Relaxed point defects in GaSbCd3Te3 (R3m)

Each is one defect in a periodic cell, named by the atoms that it adds and removes. Nearby atoms may have rearranged, and its site needn't be the most stable one. Unless it was free, the lattice is the bulk crystal's, which may come from another functional.

One Te vacancy (Cd24Ga8Sb8Te23), relaxed in r2SCAN+rVV10:
63
Lattice="9.1229 5.2671 7.3517 -9.1229 5.2671 7.3517 0 0 22.0552" pbc="T T T"
Sb -0.001 0.043 2.576
Te 0.071 2.698 6.304
Sb -4.463 2.985 6.3
Cd -2.385 1.409 7.182
Ga 0.585 4.93 7.551
Te -4.491 5.444 9.739
Sb -0.005 5.271 10.007
Te 4.569 5.444 10.037
Cd -2.306 3.921 10.773
Cd 6.896 3.987 10.847
Cd -6.817 4.069 10.77
Cd 2.27 3.957 10.94
Te -2.412 3.849 13.63
Sb -4.51 7.872 13.559
Te 0.023 8.066 13.63
Te 6.69 3.931 13.694
Te 2.355 3.908 13.775
Cd -0.083 2.407 14.482
Cd -6.7 6.513 14.531
Cd -2.269 6.578 14.482
Cd 2.436 6.77 14.482
Ga 4.558 2.636 14.735
Sb 4.52 2.658 17.343
Te -0.079 2.777 17.321
Te -2.194 6.535 17.331
Te 2.117 6.582 17.321
Te -6.991 6.49 17.389
Te 6.956 6.463 17.358
Cd 2.24 1.392 18.202
Cd -4.566 5.203 18.199
Cd 4.476 5.265 18.202
Ga -0.037 5.289 18.345
Sb -0.037 5.289 20.95
Te -2.117 1.293 21.001
Te 4.599 5.344 21.03
Te -4.62 5.409 21.046
Te 2.384 9.089 21.001
Cd 2.221 3.985 21.806
Cd -2.273 4.034 21.944
Cd -0.068 7.854 21.944
Ga 0.048 0.032 22.025
Ga 4.559 7.844 22.025
Sb 4.524 7.881 24.631
Te -6.68 3.914 24.709
Te 2.446 3.856 24.662
Te -2.385 4.106 24.832
Te -0.186 7.914 24.832
Cd -0.008 2.665 25.457
Cd 6.753 6.504 25.473
Cd 2.25 6.576 25.457
Ga -4.485 2.697 25.761
Ga -0.016 10.438 25.761
Cd -2.583 6.759 26.222
Te -6.889 6.514 28.382
Te 2.261 6.491 28.36
Sb -0.255 10.274 28.355
Cd -4.004 5.811 28.81
Cd -2.473 8.464 28.81
Cd 4.694 5.181 29.235
Cd 2.149 9.263 29.237
Te -2.398 9.069 31.794
Cd 0.013 7.939 32.828
Ga -4.475 7.852 32.997
